Relaxed structures from a DFT study of Zr on Ga's site at the extrinsic stacking fault on (0001) in GaN (P63mc)

They can include metastable forms and reference structures, such as a clean host or a free molecule. Learned potentials proposed many of the starting structures, and made any amorphous part.

A guest at one site (Ga131N132Zr, charge +1), relaxed in r2SCAN:
264
Lattice="9.551 -5.5143 0 0 11.0286 0 0 0 28.5262" pbc="T T T"
Ga 4.777 -2.757 0.006
Ga 7.961 -2.756 0.005
Ga 0.001 0 0.005
Ga 3.185 0 0.005
Ga 6.369 0 0.006
Ga 1.593 2.758 0.005
Ga 4.777 2.758 0.006
Ga 7.96 2.757 0.005
Ga 0.001 5.515 0.006
Ga 3.185 5.515 0.006
Ga 6.369 5.515 0.005
Ga 1.594 8.272 0.005
N 4.776 -2.757 1.952
N 7.96 -2.757 1.951
N 0.001 0 1.951
N 3.184 0 1.951
N 6.368 0 1.952
N 1.593 2.758 1.951
N 4.776 2.757 1.952
N 7.96 2.757 1.951
N 0.001 5.514 1.952
N 3.184 5.515 1.952
N 6.368 5.515 1.951
N 1.593 8.272 1.951
Ga 6.368 -3.676 2.592
Ga 1.593 -0.919 2.592
Ga 4.776 -0.919 2.593
Ga 7.96 -0.919 2.593
Ga 0.001 1.838 2.592
Ga 3.184 1.838 2.593
Ga 6.368 1.838 2.593
Ga 1.593 4.595 2.593
Ga 4.776 4.596 2.593
Ga 7.96 4.595 2.592
Ga 0.001 7.353 2.593
Ga 3.184 7.353 2.593
N 6.368 -3.677 4.542
N 1.592 -0.919 4.541
N 4.776 -0.92 4.542
N 7.959 -0.919 4.542
N 0 1.838 4.541
N 3.184 1.838 4.542
N 6.367 1.838 4.542
N 1.592 4.595 4.542
N 4.776 4.595 4.542
N 7.959 4.595 4.541
N 0 7.352 4.542
N 3.184 7.352 4.542
Ga 4.776 -2.758 5.179
Ga 7.959 -2.758 5.178
Ga 0 -0.001 5.178
Ga 3.184 -0.001 5.179
Ga 6.367 -0.001 5.179
Ga 1.592 2.757 5.179
Ga 4.776 2.757 5.179
Ga 7.959 2.757 5.179
Ga 0 5.514 5.179
Ga 3.184 5.514 5.179
Ga 6.367 5.514 5.179
Ga 1.592 8.271 5.179
N 7.959 -2.758 7.13
N 3.183 -0.001 7.13
N 6.367 -0.001 7.131
N 1.591 2.756 7.13
N 4.775 2.756 7.131
N 7.958 2.756 7.13
N -0.001 5.513 7.131
N 3.183 5.513 7.131
N 6.367 5.513 7.13
N 1.592 8.27 7.13
N 4.775 8.27 7.131
N -0.001 11.028 7.13
Ga 4.775 -0.92 7.765
Ga 7.958 -0.92 7.765
Ga -0.001 1.837 7.764
Ga 3.183 1.837 7.763
Ga 6.367 1.837 7.765
Ga 1.591 4.595 7.765
Ga 4.775 4.594 7.765
Ga 7.959 4.594 7.764
Ga -0.001 7.352 7.763
Ga 3.183 7.351 7.765
Ga 6.367 7.351 7.763
Ga 1.591 10.108 7.764
N 9.55 -3.677 9.719
N 4.775 -0.921 9.72
N 7.958 -0.919 9.72
N 3.181 1.836 9.718
N 6.366 1.837 9.72
N 9.55 1.839 9.718
N 1.591 4.595 9.72
N 4.774 4.594 9.72
N 7.958 4.594 9.719
N 3.183 7.351 9.72
N 6.368 7.35 9.718
N 1.591 10.108 9.719
Ga 7.958 -2.758 10.347
Ga 3.183 -0.001 10.347
Ga 9.55 0.002 10.347
Ga 1.591 2.756 10.347
Ga 4.772 2.755 10.347
Ga 7.958 2.756 10.347
Ga 6.366 5.513 10.347
Ga 9.55 5.513 10.347
Ga 1.591 8.27 10.347
Ga 4.777 8.269 10.347
Ga 6.366 -0.001 10.351
Ga 3.183 5.513 10.351
N 7.959 -2.758 12.308
N 3.182 -0.003 12.308
N 6.366 -0.002 12.313
N 9.55 0.006 12.306
N 1.589 2.756 12.308
N 4.768 2.752 12.306
N 7.956 2.757 12.308
N 3.182 5.513 12.313
N 6.366 5.511 12.308
N 9.55 5.513 12.309
N 1.592 8.271 12.308
N 4.781 8.266 12.306
Ga 6.368 -1.84 12.942
Ga 9.55 -1.83 12.928
Ga 1.592 0.918 12.933
Ga 4.772 0.916 12.942
Ga 7.957 0.92 12.942
Ga 3.18 3.674 12.942
Ga 6.358 3.67 12.928
Ga 9.55 3.673 12.933
Ga 1.591 6.434 12.942
Ga 4.776 6.43 12.942
Ga 7.956 6.433 12.933
Ga 3.19 9.184 12.928
N 6.373 -1.842 14.905
N 1.589 0.917 14.904
N 4.769 0.913 14.905
N 7.957 0.924 14.905
N -0.001 3.695 14.888
N 3.176 3.672 14.905
N 6.349 3.664 14.888
N 9.55 3.677 14.904
N 1.592 6.439 14.905
N 4.78 6.428 14.905
N 7.96 6.431 14.904
N 3.2 9.179 14.888
Ga 4.783 -0.924 15.536
Ga 7.957 -0.911 15.536
Ga 3.183 1.837 15.541
Ga 6.359 1.831 15.536
Ga -0.001 1.867 15.488
Ga 1.592 4.603 15.536
Ga 4.766 4.59 15.536
Ga 7.932 4.578 15.488
Ga 3.19 7.345 15.536
Ga -0.001 7.35 15.541
Ga 6.366 7.351 15.541
Ga 1.617 10.093 15.488
N 6.374 -3.681 17.505
N 1.677 -0.969 17.467
N 4.796 -0.93 17.496
N 7.958 -0.897 17.496
N 3.178 1.834 17.505
N 6.349 1.825 17.496
N 0 1.935 17.467
N 7.874 4.545 17.467
N 1.594 4.617 17.496
N 4.755 4.584 17.496
N 3.203 7.339 17.496
N 0 7.358 17.505
Zr 0 -0.001 18.147
Ga 4.779 -2.76 18.152
Ga 7.931 -2.708 18.152
Ga 3.241 -0.001 18.152
Ga 6.368 -0.001 18.151
Ga 7.931 2.706 18.152
Ga 1.621 2.806 18.152
Ga 4.772 2.754 18.152
Ga 0 5.517 18.152
Ga 3.184 5.513 18.151
Ga 6.31 5.513 18.152
Ga 1.621 8.221 18.152
N 4.778 -2.758 20.101
N 7.961 -2.755 20.1
N 3.186 -0.002 20.1
N 6.369 0 20.1
N 1.592 2.759 20.1
N 4.775 2.756 20.101
N 7.958 2.757 20.1
N 0.001 5.516 20.101
N 3.185 5.514 20.1
N 6.367 5.512 20.1
N 1.595 8.271 20.1
N 0.001 0 20.196
Ga 6.367 -3.675 20.755
Ga 1.629 -0.94 20.795
Ga 4.784 -0.922 20.756
Ga 7.96 -0.911 20.756
Ga 3.187 1.839 20.755
Ga 6.362 1.833 20.756
Ga 0.001 1.88 20.795
Ga 1.594 4.603 20.756
Ga 4.77 4.592 20.756
Ga 7.924 4.574 20.795
Ga 3.191 7.348 20.756
Ga 0.001 7.35 20.755
N 6.37 -3.676 22.698
N 1.6 -0.922 22.719
N 4.778 -0.919 22.698
N 7.961 -0.918 22.698
N 0.002 1.846 22.719
N 3.184 1.838 22.698
N 6.369 1.838 22.698
N 1.594 4.596 22.698
N 4.777 4.596 22.698
N 7.955 4.592 22.719
N 0.002 7.354 22.698
N 3.186 7.352 22.698
Ga 4.777 -2.757 23.35
Ga 7.955 -2.752 23.359
Ga 0.002 0 23.354
Ga 3.193 0.003 23.359
Ga 6.369 0 23.351
Ga 7.96 2.75 23.359
Ga 1.6 2.763 23.359
Ga 4.778 2.758 23.35
Ga 0.002 5.514 23.35
Ga 3.185 5.515 23.351
Ga 6.362 5.518 23.359
Ga 1.595 8.264 23.359
N 4.777 -2.757 25.293
N 7.959 -2.756 25.298
N 0.002 0 25.295
N 3.187 0.001 25.298
N 6.369 0 25.293
N 1.595 2.759 25.298
N 4.778 2.758 25.293
N 7.961 2.756 25.298
N 0.002 5.515 25.293
N 3.186 5.515 25.293
N 6.368 5.516 25.298
N 1.594 8.27 25.298
Ga 6.368 -3.675 25.946
Ga 1.594 -0.919 25.943
Ga 4.779 -0.919 25.944
Ga 7.961 -0.917 25.944
Ga 0.002 1.839 25.943
Ga 3.187 1.839 25.946
Ga 6.368 1.838 25.944
Ga 1.594 4.597 25.944
Ga 4.776 4.595 25.944
Ga 7.961 4.595 25.943
Ga 0.002 7.351 25.945
Ga 3.187 7.352 25.944
N 6.368 -3.676 27.888
N 1.594 -0.919 27.887
N 4.777 -0.919 27.887
N 7.961 -0.918 27.887
N 0.002 1.839 27.887
N 3.186 1.839 27.888
N 6.368 1.838 27.887
N 1.593 4.596 27.887
N 4.777 4.595 27.887
N 7.961 4.596 27.886
N 0.002 7.352 27.888
N 3.186 7.353 27.887

A guest at one site (Ga131N132Zr, charge +1), relaxed in r2SCAN:
264
Lattice="9.551 -5.5143 0 0 11.0286 0 0 0 28.5262" pbc="T T T"
Ga 7.952 -2.754 0.007
Ga 3.183 -0.035 0.033
Ga 6.369 -0.001 0.006
Ga 9.544 0.004 0.007
Ga 1.561 2.775 0.033
Ga 4.806 2.775 0.033
Ga 7.966 2.761 0.007
Ga 3.183 5.517 0.006
Ga 6.373 5.518 0.007
Ga 9.549 5.513 0.006
Ga 1.591 8.264 0.007
Ga 4.776 8.264 0.007
N 7.958 -2.757 1.949
N 0.001 0 1.948
N 6.366 0 1.948
N 7.959 2.757 1.949
N -0.001 5.514 1.949
N 3.183 5.513 1.948
N 6.368 5.514 1.949
N 1.592 8.271 1.949
N 4.775 8.27 1.949
N 3.183 -0.005 1.96
N 1.587 2.759 1.96
N 4.78 2.759 1.96
Ga 6.367 -3.676 2.601
Ga 9.545 -3.679 2.606
Ga 4.78 -0.923 2.606
Ga 7.959 -0.919 2.601
Ga 3.183 1.838 2.601
Ga 6.373 1.836 2.606
Ga 1.591 4.601 2.606
Ga 4.776 4.601 2.606
Ga 7.959 4.595 2.601
Ga 0 7.352 2.601
Ga 3.183 7.352 2.601
Ga 1.587 10.106 2.606
N 6.367 -3.677 4.543
N 4.777 -0.92 4.546
N 7.959 -0.919 4.543
N -0.001 1.837 4.546
N 3.184 1.838 4.542
N 6.368 1.837 4.546
N 1.592 4.596 4.546
N 4.776 4.596 4.546
N 7.959 4.595 4.543
N 0 7.352 4.543
N 3.184 7.352 4.543
N 1.591 10.109 4.546
Ga 7.958 -2.757 5.193
Ga 3.184 -0.001 5.192
Ga 6.368 -0.001 5.194
Ga 1.592 2.757 5.192
Ga 4.776 2.757 5.192
Ga 7.96 2.757 5.193
Ga -0.001 5.514 5.193
Ga 3.184 5.515 5.194
Ga 6.368 5.514 5.193
Ga 1.592 8.27 5.193
Ga 4.776 8.27 5.193
Ga -0.001 11.028 5.194
N 4.776 -2.758 7.137
N 7.959 -2.757 7.137
N 0 0 7.138
N 3.184 0 7.136
N 6.368 0 7.138
N 1.592 2.757 7.136
N 4.776 2.757 7.136
N 7.96 2.757 7.137
N 0 5.514 7.137
N 3.184 5.514 7.138
N 6.368 5.514 7.137
N 1.592 8.271 7.137
Ga 6.368 -3.677 7.782
Ga 1.593 -0.92 7.782
Ga 4.776 -0.92 7.782
Ga 7.96 -0.919 7.782
Ga 0 1.838 7.782
Ga 3.184 1.838 7.782
Ga 6.368 1.838 7.782
Ga 1.592 4.595 7.782
Ga 4.776 4.595 7.782
Ga 7.96 4.595 7.782
Ga 0.001 7.352 7.782
Ga 3.184 7.352 7.782
N 6.368 -3.677 9.729
N 1.593 -0.92 9.729
N 4.776 -0.92 9.729
N 7.96 -0.919 9.729
N 0.001 1.838 9.729
N 3.185 1.838 9.729
N 6.368 1.838 9.729
N 1.593 4.595 9.729
N 4.776 4.595 9.729
N 7.96 4.595 9.729
N 0.001 7.352 9.729
N 3.185 7.352 9.729
Ga 4.776 -2.758 10.368
Ga 7.96 -2.757 10.368
Ga 0.001 0 10.368
Ga 3.185 0 10.368
Ga 6.368 0 10.368
Ga 1.593 2.757 10.368
Ga 4.776 2.757 10.368
Ga 7.96 2.757 10.368
Ga 0.001 5.514 10.368
Ga 3.185 5.514 10.368
Ga 6.368 5.514 10.368
Ga 1.593 8.271 10.368
N 4.776 -2.758 12.32
N 7.96 -2.757 12.32
N 0.002 0 12.32
N 3.185 0 12.321
N 6.368 0 12.32
N 1.593 2.757 12.321
N 4.776 2.757 12.321
N 7.96 2.757 12.32
N 0.001 5.514 12.32
N 3.185 5.513 12.32
N 6.369 5.514 12.32
N 1.593 8.271 12.32
Ga 7.961 -4.595 12.959
Ga 3.185 -1.838 12.959
Ga 6.368 -1.838 12.959
Ga 1.593 0.919 12.96
Ga 4.776 0.919 12.96
Ga 7.96 0.919 12.959
Ga 0.001 3.676 12.959
Ga 3.185 3.676 12.96
Ga 6.368 3.676 12.959
Ga 1.593 6.432 12.959
Ga 4.777 6.432 12.959
Ga 0.002 9.19 12.959
N 7.961 -4.595 14.913
N 3.185 -1.838 14.914
N 6.367 -1.838 14.914
N 1.593 0.919 14.915
N 4.776 0.919 14.916
N 7.959 0.92 14.914
N 0.001 3.676 14.914
N 3.185 3.675 14.915
N 6.368 3.676 14.914
N 1.593 6.432 14.914
N 4.777 6.432 14.914
N 0.002 9.191 14.914
Ga 6.368 -3.676 15.547
Ga 1.594 -0.919 15.55
Ga 7.96 -0.919 15.547
Ga 0.002 1.839 15.55
Ga 1.592 4.594 15.55
Ga 4.777 4.594 15.55
Ga 7.961 4.595 15.547
Ga 0.001 7.352 15.547
Ga 3.185 7.352 15.547
Ga 4.775 -0.919 15.55
Ga 3.185 1.838 15.552
Ga 6.368 1.839 15.55
N 6.368 -3.676 17.504
N 1.594 -0.918 17.509
N 4.775 -0.918 17.509
N 7.96 -0.919 17.503
N 0.002 1.839 17.509
N 3.184 1.838 17.512
N 6.367 1.839 17.509
N 1.592 4.593 17.509
N 4.777 4.593 17.509
N 7.96 4.596 17.503
N 0.001 7.352 17.504
N 3.184 7.352 17.503
Ga 7.959 -2.756 18.137
Ga 0 0 18.137
Ga 3.184 0.001 18.146
Ga 6.369 0 18.138
Ga 1.594 2.757 18.146
Ga 4.775 2.757 18.146
Ga 7.961 2.758 18.138
Ga -0.001 5.515 18.137
Ga 3.184 5.515 18.138
Ga 6.37 5.515 18.137
Ga 1.593 8.27 18.137
Ga 4.776 8.27 18.138
N 7.958 -2.755 20.094
N 3.184 0.002 20.112
N 6.37 -0.001 20.094
N 9.549 0.001 20.094
N 1.594 2.756 20.112
N 4.774 2.756 20.112
N 7.962 2.759 20.094
N 3.184 5.517 20.094
N 6.37 5.515 20.094
N 9.549 5.513 20.094
N 1.593 8.269 20.094
N 4.776 8.269 20.094
Ga 6.368 -3.676 20.725
Ga 9.543 -3.679 20.72
Ga 4.783 -0.924 20.72
Ga 7.961 -0.919 20.727
Ga 3.184 1.838 20.743
Ga 6.376 1.835 20.72
Ga 1.591 4.604 20.72
Ga 4.777 4.604 20.72
Ga 7.959 4.595 20.727
Ga 0 7.353 20.725
Ga 3.184 7.354 20.727
Ga 1.585 10.105 20.72
N 6.367 -3.676 22.681
N 9.537 -3.681 22.679
N 4.787 -0.929 22.679
N 7.959 -0.918 22.687
N 3.184 1.838 22.744
N 6.382 1.834 22.679
N 1.589 4.611 22.679
N 4.779 4.611 22.68
N 7.96 4.596 22.687
N 0 7.353 22.681
N 3.184 7.352 22.687
N 1.581 10.1 22.679
Ga 7.949 -2.754 23.319
Ga 3.184 -0.046 23.276
Ga 6.37 -0.001 23.321
Ga 9.543 0.007 23.319
Ga 1.552 2.781 23.276
Ga 4.815 2.78 23.276
Ga 7.969 2.761 23.319
Ga 3.184 5.517 23.321
Ga 6.375 5.522 23.319
Ga 9.549 5.513 23.321
Ga 1.59 8.261 23.319
Ga 4.778 8.261 23.319
N 3.183 -0.116 25.247
N 1.491 2.815 25.247
N 4.876 2.816 25.247
N 7.935 -2.747 25.276
N 0.007 0.004 25.282
N 6.36 0.004 25.282
N 9.53 0.016 25.276
N 7.983 2.767 25.276
N 3.183 5.506 25.281
N 6.388 5.53 25.276
N 1.588 8.246 25.276
N 4.779 8.246 25.276
Ga 6.367 -3.676 25.931
Ga 9.489 -3.676 25.931
Ga 4.807 -0.972 25.931
Ga 7.955 -0.917 25.928
Zr 3.184 1.838 25.874
Ga 6.429 1.838 25.931
Ga 1.561 4.649 25.931
Ga 4.806 4.649 25.931
Ga 7.963 4.598 25.928
Ga 3.183 7.348 25.928
Ga 0 7.353 25.931
Ga 1.56 10.056 25.931
N 6.367 -3.676 27.879
N 9.548 -3.675 27.877
N 4.776 -0.922 27.877
N 7.958 -0.918 27.876
N 3.183 1.838 27.934
N 6.37 1.839 27.877
N 1.589 4.597 27.877
N 4.777 4.597 27.877
N 7.96 4.596 27.876
N 0 7.352 27.879
N 3.183 7.351 27.876
N 1.591 10.107 27.877

A guest at one site (Ga131N132Zr, charge +1), relaxed in r2SCAN:
264
Lattice="9.551 -5.5143 0 0 11.0286 0 0 0 28.5262" pbc="T T T"
Ga 6.368 0 -0.003
Ga 3.184 5.514 -0.003
N 4.777 -2.758 1.943
N 7.959 -2.754 1.943
N 3.187 -0.001 1.943
N 6.368 0 1.945
N 1.593 2.76 1.943
N 4.775 2.756 1.943
N 7.958 2.755 1.943
N 0.001 5.516 1.943
N 3.184 5.514 1.945
N 6.365 5.513 1.943
N 1.595 8.269 1.943
N 0.001 0 2
Ga 6.366 -3.675 2.598
Ga 1.623 -0.937 2.625
Ga 4.783 -0.923 2.6
Ga 7.96 -0.911 2.6
Ga 3.187 1.839 2.598
Ga 6.362 1.834 2.6
Ga 0.001 1.873 2.625
Ga 1.593 4.603 2.6
Ga 4.769 4.592 2.6
Ga 7.929 4.578 2.625
Ga 0.001 7.35 2.598
Ga 3.191 7.348 2.6
N 6.369 -3.677 4.541
N 4.777 -0.92 4.542
N 7.96 -0.918 4.542
N 3.184 1.838 4.541
N 6.367 1.838 4.542
N 1.592 4.596 4.542
N 4.776 4.595 4.542
N 0.001 7.353 4.541
N 3.185 7.352 4.542
N 1.597 -0.922 4.553
N 0.001 1.843 4.553
N 7.955 4.593 4.553
Ga 4.776 -2.757 5.193
Ga 7.955 -2.754 5.199
Ga 0.001 0 5.194
Ga 3.19 0.002 5.199
Ga 6.368 0 5.194
Ga 1.597 2.761 5.199
Ga 4.776 2.757 5.193
Ga 7.959 2.751 5.199
Ga 0.001 5.514 5.193
Ga 3.184 5.514 5.193
Ga 6.362 5.516 5.199
Ga 1.593 8.265 5.199
N 4.776 -2.757 7.136
N 7.959 -2.757 7.139
N 0.001 0 7.135
N 3.185 0 7.139
N 6.368 0 7.136
N 1.593 2.758 7.139
N 4.776 2.757 7.136
N 7.96 2.756 7.139
N 0.001 5.514 7.136
N 3.184 5.514 7.136
N 6.367 5.515 7.139
N 1.592 8.27 7.139
Ga 6.367 -3.676 7.787
Ga 1.593 -0.919 7.785
Ga 4.777 -0.92 7.786
Ga 7.96 -0.918 7.786
Ga 0.001 1.838 7.785
Ga 3.185 1.839 7.787
Ga 6.367 1.838 7.786
Ga 1.593 4.596 7.786
Ga 4.775 4.595 7.786
Ga 7.96 4.595 7.785
Ga 0.001 7.351 7.787
Ga 3.185 7.352 7.786
N 6.368 -3.676 9.731
N 1.593 -0.919 9.73
N 4.777 -0.919 9.73
N 7.96 -0.919 9.73
N 0.001 1.838 9.73
N 3.185 1.838 9.731
N 6.368 1.838 9.73
N 1.593 4.595 9.73
N 4.776 4.595 9.73
N 7.96 4.595 9.73
N 0.001 7.352 9.731
N 3.185 7.352 9.73
Ga 4.776 -2.757 10.374
Ga 7.96 -2.757 10.373
Ga 0.001 0 10.373
Ga 3.184 0 10.373
Ga 6.368 0 10.373
Ga 1.592 2.757 10.373
Ga 4.776 2.757 10.374
Ga 7.96 2.757 10.373
Ga 0.001 5.514 10.374
Ga 3.184 5.514 10.373
Ga 6.368 5.514 10.373
Ga 1.593 8.271 10.373
N 4.776 -2.757 12.322
N 7.96 -2.757 12.322
N 0.001 0 12.322
N 3.184 0 12.322
N 6.368 0 12.322
N 1.593 2.757 12.322
N 4.776 2.757 12.322
N 7.96 2.757 12.322
N 0.001 5.514 12.322
N 3.184 5.514 12.322
N 6.368 5.514 12.322
N 1.593 8.271 12.322
Ga 7.96 -4.595 12.964
Ga 3.184 -1.838 12.964
Ga 6.368 -1.838 12.964
Ga 1.593 0.919 12.964
Ga 4.776 0.919 12.964
Ga 7.96 0.919 12.964
Ga 0.001 3.676 12.964
Ga 3.184 3.676 12.964
Ga 6.368 3.676 12.964
Ga 1.592 6.433 12.964
Ga 4.776 6.433 12.964
Ga 0.001 9.19 12.964
N 7.96 -4.595 14.916
N 3.184 -1.838 14.916
N 6.368 -1.838 14.916
N 1.592 0.919 14.916
N 4.776 0.919 14.916
N 7.96 0.919 14.916
N 0.001 3.676 14.916
N 3.185 3.676 14.916
N 6.369 3.676 14.916
N 1.592 6.433 14.916
N 4.776 6.434 14.916
N 0.001 9.191 14.916
Ga 6.368 -3.676 15.555
Ga 1.592 -0.919 15.555
Ga 4.776 -0.919 15.554
Ga 7.96 -0.92 15.554
Ga 0.001 1.838 15.555
Ga 3.184 1.838 15.555
Ga 6.368 1.838 15.554
Ga 1.593 4.595 15.554
Ga 4.777 4.595 15.554
Ga 7.96 4.595 15.555
Ga 0.001 7.353 15.555
Ga 3.184 7.353 15.554
N 6.369 -3.677 17.51
N 1.592 -0.919 17.51
N 4.775 -0.919 17.509
N 7.96 -0.92 17.509
N 0.001 1.837 17.51
N 3.184 1.838 17.51
N 6.369 1.838 17.509
N 1.592 4.594 17.509
N 4.777 4.596 17.509
N 7.961 4.596 17.51
N 0.001 7.353 17.51
N 3.184 7.353 17.509
Ga 4.776 -2.757 18.144
Ga 7.961 -2.758 18.147
Ga 0.001 0 18.149
Ga 3.183 -0.001 18.147
Ga 6.368 0 18.144
Ga 1.592 2.757 18.147
Ga 4.776 2.757 18.144
Ga 7.96 2.758 18.147
Ga 0.001 5.514 18.144
Ga 3.184 5.514 18.144
Ga 6.369 5.514 18.147
Ga 1.592 8.272 18.147
N 4.776 -2.757 20.098
N 7.962 -2.758 20.104
N 0.001 0 20.107
N 3.183 -0.001 20.104
N 6.368 0 20.099
N 1.591 2.756 20.104
N 4.776 2.757 20.098
N 7.96 2.759 20.104
N 0.001 5.515 20.098
N 3.184 5.514 20.099
N 6.369 5.513 20.104
N 1.593 8.273 20.104
Ga 6.367 -3.676 20.729
Ga 1.591 -0.918 20.738
Ga 4.777 -0.92 20.729
Ga 7.96 -0.918 20.729
Ga 0.001 1.837 20.738
Ga 3.185 1.839 20.729
Ga 6.367 1.838 20.729
Ga 1.592 4.597 20.729
Ga 4.775 4.594 20.729
Ga 7.961 4.596 20.738
Ga 0.001 7.351 20.729
Ga 3.186 7.352 20.729
N 6.366 -3.675 22.686
N 1.591 -0.918 22.704
N 4.778 -0.921 22.686
N 7.96 -0.917 22.686
N 0.001 1.836 22.704
N 3.187 1.839 22.686
N 6.366 1.837 22.686
N 1.592 4.598 22.686
N 4.774 4.594 22.686
N 7.962 4.596 22.704
N 0.001 7.35 22.686
N 3.187 7.352 22.686
Ga 4.775 -2.757 23.319
Ga 7.953 -2.752 23.312
Ga 0.001 0 23.335
Ga 3.192 0.003 23.312
Ga 6.368 0 23.317
Ga 7.959 2.748 23.312
Ga 1.6 2.762 23.312
Ga 4.777 2.758 23.319
Ga 0.001 5.513 23.319
Ga 3.184 5.514 23.317
Ga 6.36 5.518 23.312
Ga 1.593 8.263 23.312
N 4.777 -2.757 25.279
N 7.948 -2.747 25.272
N 0.001 0 25.336
N 3.199 0.005 25.272
N 6.368 0 25.274
N 7.957 2.742 25.272
N 1.604 2.767 25.272
N 4.776 2.757 25.279
N 0.001 5.515 25.279
N 3.184 5.514 25.274
N 6.353 5.519 25.272
N 1.596 8.256 25.272
Ga 6.366 -3.675 25.913
Ga 1.632 -0.942 25.868
Ga 4.786 -0.922 25.911
Ga 7.958 -0.909 25.911
Ga 3.187 1.839 25.913
Ga 6.36 1.831 25.911
Ga 0.001 1.884 25.868
Ga 1.595 4.605 25.911
Ga 4.766 4.592 25.911
Ga 7.92 4.572 25.868
Ga 0.001 7.35 25.913
Ga 3.192 7.345 25.911
N 1.693 -0.977 27.839
N 0.001 1.954 27.84
N 7.859 4.537 27.84
N 6.375 -3.68 27.874
N 4.8 -0.929 27.868
N 7.957 -0.894 27.868
N 3.177 1.834 27.874
N 6.348 1.822 27.868
N 1.596 4.621 27.868
N 4.752 4.585 27.868
N 3.205 7.337 27.868
N 0.001 7.361 27.874
Ga 4.78 -2.759 28.52
Ga 7.929 -2.704 28.523
Zr 0.001 0 28.466
Ga 3.246 0 28.523
Ga 7.929 2.703 28.523
Ga 1.624 2.81 28.523
Ga 4.773 2.755 28.52
Ga 0.001 5.518 28.52
Ga 6.306 5.515 28.523
Ga 1.623 8.218 28.523
